Relaxed surfaces of BiSb3Al4 (I-42m)

Miller indices refer to the conventional cell with roughly a = 6.2 Å, c = 12.5 Å. A slab's termination, or an adsorbate's site, needn't be the most stable one. Unless it was free, the lattice is the bulk crystal's, which may come from another functional.

A (110) slab (12 Al, 3 Bi and 9 Sb atoms), relaxed in r2SCAN with the first 8 atoms held:
24
Lattice="7.6113 0 0 -2.5109 7.1852 0 0 0 25.5141" pbc="T T F"
Al 3.832 2.683 11.636
Sb 3.806 0 11.676
Sb -1.255 3.593 11.676
Al -1.229 6.275 11.715
Sb 0 0 13.878
Al -0.03 2.674 13.878
Bi 2.55 3.593 13.878
Al 2.566 6.331 13.878
Sb -1.107 3.478 7.048
Sb 1.452 7.083 7.048
Al 4.191 2.428 7.822
Al -0.855 6.009 7.787
Al -0.031 2.776 9.408
Al 2.47 6.299 9.408
Bi 7.566 0.032 9.5
Sb 2.516 3.617 9.482
Sb 3.764 0.028 16.05
Sb 6.315 3.623 16.05
Al -1.292 6.32 16.13
Al 3.788 2.714 16.2
Al 0.387 2.448 17.715
Al 2.917 6.013 17.715
Sb 2.677 3.503 18.515
Bi -2.336 7.061 18.596

A (102) slab (20 Al, 5 Bi and 15 Sb atoms), relaxed in r2SCAN:
40
Lattice="6.2307 0 0 0 17.589 0 0 0 23.3233" pbc="T T F"
Bi 3.225 2.164 6.936
Sb 3.202 10.974 7.036
Sb 3.163 15.326 7.041
Sb 3.186 6.546 7.051
Al 1.882 4.373 7.811
Al 1.956 8.768 7.798
Al 1.907 13.134 7.833
Al 1.916 17.53 7.82
Al 4.545 15.351 9.342
Al 4.515 2.146 9.397
Al 4.487 6.503 9.399
Al 4.47 11.002 9.404
Sb 6.075 4.338 9.492
Bi 6.059 8.758 9.457
Sb 6.076 13.152 9.483
Sb 6.079 17.549 9.465
Sb 3.005 2.152 11.644
Al 1.458 4.357 11.647
Sb 3.016 6.553 11.662
Al 1.458 8.749 11.676
Sb 3.005 10.955 11.679
Al 1.407 13.127 11.672
Bi 3.039 15.348 11.662
Al 1.407 17.569 11.651
Sb 6.075 8.769 13.831
Sb 6.076 17.544 13.84
Al 4.47 2.104 13.919
Bi 6.059 4.348 13.866
Al 4.487 6.603 13.924
Al 4.515 10.961 13.927
Sb 6.079 13.146 13.858
Al 4.545 15.345 13.981
Al 1.956 4.339 15.526
Al 1.882 8.734 15.512
Al 1.916 13.166 15.504
Al 1.907 17.561 15.491
Sb 3.202 2.132 16.288
Sb 3.186 6.561 16.272
Sb 3.163 15.37 16.282
Bi 3.225 10.943 16.387

A (211) slab (16 Al, 4 Bi and 12 Sb atoms), relaxed in r2SCAN with the first 12 atoms held:
32
Lattice="7.6113 0 0 -0.0394 11.6436 0 0 0 24.9785" pbc="T T F"
Bi 2.511 6.651 10.628
Al 7.542 7.501 10.976
Sb 1.255 2.492 11.308
Al 6.343 3.349 11.616
Sb 7.572 9.977 11.988
Al 5.038 10.767 12.311
Sb 6.317 5.817 12.668
Al 3.793 6.645 13.049
Bi 5.061 1.658 13.347
Al 2.481 2.509 13.695
Sb 3.766 9.143 14.027
Al 1.243 10 14.335
Sb 1.058 3.527 7.205
Bi 0.336 0.613 7.576
Al 6.692 4.92 8.242
Sb 6.659 7.581 8.386
Al 5.555 0.896 8.783
Sb 4.874 3.372 9.316
Al 4.311 8.226 9.358
Al 2.309 4.1 9.519
Sb 3.792 10.804 9.873
Al 1.195 0.055 10.216
Sb 2.441 5.032 14.661
Al 7.492 5.875 15.107
Sb 1.217 0.816 15.315
Al 6.374 1.747 15.927
Al 5.512 9.614 16.001
Al 4.102 3.855 16.344
Bi 0.236 8.328 16.318
Al 3.379 1.401 16.696
Sb 6.576 4.215 16.993
Sb 5.269 11.611 17.684

A (116) slab (24 Al, 6 Bi and 18 Sb atoms), relaxed in r2SCAN with the first 16 atoms held:
48
Lattice="8.8115 0 0 0 14.602 0 0 0 24.3271" pbc="T T F"
Bi 0 5.276 10.975
Sb 4.406 5.276 10.975
Sb 2.203 12.577 10.975
Sb 6.609 12.577 10.975
Al 2.163 0.62 11.425
Al 6.648 0.62 11.425
Al 0 7.974 11.445
Al 4.406 7.903 11.479
Sb 0 1.288 12.848
Bi 4.406 1.288 12.848
Sb 2.203 8.589 12.848
Sb 6.609 8.589 12.848
Al 4.406 3.987 13.318
Al 2.243 11.234 13.298
Al 6.569 11.234 13.298
Al 0 3.915 13.352
Bi 8.082 13.135 6.975
Sb 1.478 5.817 7.069
Sb 7.345 5.841 7.053
Sb 5.058 13.174 7.062
Al 4.528 0.838 8.233
Al 8.689 0.88 8.16
Al 2.051 8.091 8.222
Al 6.776 8.118 8.194
Sb 2.199 1.921 9.013
Bi 4.411 9.247 9.005
Sb 6.612 2.152 9.157
Sb 0.01 9.457 9.155
Al 2.183 4.683 9.465
Al 6.619 4.829 9.486
Al 4.454 12.092 9.484
Al 8.77 12.13 9.524
Sb 2.184 4.663 14.655
Sb 6.633 4.686 14.657
Sb 4.421 11.929 14.671
Bi 8.784 11.987 14.691
Al 0.021 0.109 15.294
Al 2.216 7.292 15.327
Al 6.635 7.348 15.273
Al 4.391 14.547 15.388
Al 3.126 2.709 16.186
Al 5.71 2.71 16.166
Al 0.922 9.951 16.209
Al 3.514 9.959 16.225
Sb 2.165 0.406 16.848
Sb 6.651 0.394 16.81
Sb 8.795 7.625 16.802
Bi 4.477 7.592 16.947
